Relaxed crystal structures

Cs3TeSe (P-6), relaxed in r2SCAN+rVV10:
{"group": "P-6", "cell": {"a": 9.563, "c": 5.915}, "sites": [["Cs", "3j", 0.0379, 0.4236, 0], ["Cs", "3k", 0.2806, 0.2441, 0.5], ["Te", "1a", 0, 0, 0], ["Te", "1d", "1/3", "2/3", 0.5], ["Se", "2i", "2/3", "1/3", 0.2966]]}

Cs3NaSe (Pm-3m), relaxed in r2SCAN+rVV10:
{"group": "Pm-3m", "cell": {"a": 7.013}, "sites": [["Se", "1a", 0, 0, 0], ["Na", "1b", 0.5, 0.5, 0.5], ["Cs", "3d", 0.5, 0, 0]]}

Cs9SbTe3 (Pm-3m), relaxed in r2SCAN+rVV10:
{"group": "Pm-3m", "cell": {"a": 8.923}, "sites": [["Sb", "1a", 0, 0, 0], ["Te", "3c", 0, 0.5, 0.5], ["Cs", "8g", 0.2391, 0.2391, 0.2391], ["Cs", "1b", 0.5, 0.5, 0.5]]}

Cs9PTe3 (Pm-3m), relaxed in r2SCAN+rVV10:
{"group": "Pm-3m", "cell": {"a": 8.741}, "sites": [["P", "1a", 0, 0, 0], ["Te", "3c", 0, 0.5, 0.5], ["Cs", "8g", 0.2308, 0.2308, 0.2308], ["Cs", "1b", 0.5, 0.5, 0.5]]}

Cs9SbTe3 (P4/mmm), relaxed in r2SCAN+rVV10:
{"group": "P4/mmm", "cell": {"a": 8.923, "c": 8.926}, "sites": [["Sb", "1a", 0, 0, 0], ["Cs", "1b", 0, 0, 0.5], ["Te", "1c", 0.5, 0.5, 0], ["Te", "2e", 0, 0.5, 0.5], ["Cs", "8r", 0.2593, 0.2593, 0.2382]]}

Cs6O3Te2 (Pm-3m), relaxed in r2SCAN+rVV10:
{"group": "Pm-3m", "cell": {"a": 9.207}, "sites": [["Te", "1a", 0, 0, 0], ["O", "6e", 0.2115, 0, 0], ["Te", "3c", 0, 0.5, 0.5], ["Cs", "8g", 0.2296, 0.2296, 0.2296], ["Cs", "3d", 0.5, 0, 0], ["Cs", "1b", 0.5, 0.5, 0.5]]}

Cs10Si4Te3 (P-42m), relaxed in r2SCAN+rVV10:
{"group": "P-42m", "cell": {"a": 9.175, "c": 9.446}, "sites": [["Si", "4n", 0.0932, 0.0932, 0.0878], ["Cs", "4n", 0.3124, 0.3124, 0.3097], ["Cs", "4n", 0.2188, 0.2188, 0.7249], ["Cs", "2e", 0.5, 0, 0], ["Te", "1d", 0.5, 0.5, 0], ["Te", "2f", 0.5, 0, 0.5]]}

Cs10Si4Te3 (R3m), relaxed in r2SCAN:
{"group": "R3m", "cell": {"a": 13.057, "c": 16.719}, "sites": [["Cs", "3a", 0, 0, 0], ["Cs", "9b", 0.1221, 0.8779, 0.2662], ["Cs", "9b", 0.1294, 0.8706, 0.5058], ["Cs", "9b", 0.159, 0.841, 0.7817], ["Si", "3a", 0, 0, 0.7902], ["Si", "9b", 0.2721, 0.7279, 0.3395], ["Te", "9b", 0.168, 0.832, 0.0433]]}

Cs10Si4Te3 (R3m), relaxed in r2SCAN+rVV10:
{"group": "R3m", "cell": {"a": 12.871, "c": 16.374}, "sites": [["Cs", "3a", 0, 0, 0], ["Cs", "9b", 0.1205, 0.8795, 0.2596], ["Cs", "9b", 0.1333, 0.8667, 0.5021], ["Cs", "9b", 0.1605, 0.8395, 0.7788], ["Si", "3a", 0, 0, 0.7884], ["Si", "9b", 0.2713, 0.7287, 0.3353], ["Te", "9b", 0.168, 0.832, 0.0362]]}

Cs10Ge4Te3 (R3m), relaxed in r2SCAN+rVV10:
{"group": "R3m", "cell": {"a": 12.916, "c": 16.46}, "sites": [["Cs", "3a", 0, 0, 0], ["Cs", "9b", 0.12, 0.88, 0.2578], ["Cs", "9b", 0.1327, 0.8673, 0.499], ["Cs", "9b", 0.1613, 0.8387, 0.7777], ["Ge", "3a", 0, 0, 0.7924], ["Ge", "9b", 0.2679, 0.7321, 0.3326], ["Te", "9b", 0.1681, 0.8319, 0.0349]]}

Cs10P2Te3 (Cmmm), relaxed in r2SCAN:
{"group": "Cmmm", "cell": {"a": 13.21, "b": 12.416, "c": 9.146}, "sites": [["P", "4g", 0.0869, 0, 0], ["Te", "2b", 0.5, 0, 0], ["Te", "4f", 0.25, 0.25, 0.5], ["Cs", "4e", 0.25, 0.25, 0], ["Cs", "8o", 0.2866, 0, 0.277], ["Cs", "8n", 0, 0.195, 0.256]]}

Cs10Si4Te2Se (Cm), relaxed in r2SCAN+rVV10:
{"group": "Cm", "cell": {"a": 13.143, "b": 12.718, "c": 9.078, "beta": 92.4}, "sites": [["Cs", "2a", 0, 0, 0], ["Cs", "2a", 0.6339, 0, 0.0331], ["Cs", "4b", 0.8126, 0.1726, 0.4061], ["Cs", "2a", 0.3691, 0, 0.2439], ["Cs", "4b", 0.5791, 0.1919, 0.6516], ["Cs", "2a", 0.0705, 0, 0.4727], ["Cs", "4b", 0.311, 0.2464, 0.9533], ["Si", "2a", 0.221, 0, 0.8072], ["Si", "2a", 0.4029, 0, 0.8137], ["Si", "4b", 0.3105, 0.0938, 0.6227], ["Se", "2a", 0.7953, 0, 0.7187], ["Te", "4b", 0.559, 0.2499, 0.2194]]}

Cs10Si4Te3 (P1), relaxed in r2SCAN:
{"group": "P1", "cell": {"a": 9.554, "b": 9.133, "c": 9.383, "alpha": 88.86, "beta": 89.13, "gamma": 90.43}, "sites": [["Si", "1a", 0.11, 0.14, 0.123], ["Si", "1a", 0.1137, 0.951, 0.9469], ["Si", "1a", 0.934, 0.1341, 0.944], ["Si", "1a", 0.9351, 0.9483, 0.1291], ["Cs", "1a", 0.7561, 0.8368, 0.7915], ["Cs", "1a", 0.8042, 0.2839, 0.2902], ["Cs", "1a", 0.2537, 0.7236, 0.2497], ["Cs", "1a", 0.2612, 0.2833, 0.7791], ["Cs", "1a", 0.3351, 0.7238, 0.7348], ["Cs", "1a", 0.7022, 0.3284, 0.71], ["Cs", "1a", 0.703, 0.7257, 0.3433], ["Cs", "1a", 0.4847, 0.1114, 0.1136], ["Cs", "1a", -0.0276, 0.5412, -0.0177], ["Cs", "1a", 0.0812, 0.0186, 0.5123], ["Te", "1a", 1.0053, 0.563, 0.561], ["Te", "1a", 0.4985, 0.0315, 0.5167], ["Te", "1a", 0.5504, 0.5282, 1.022]]}
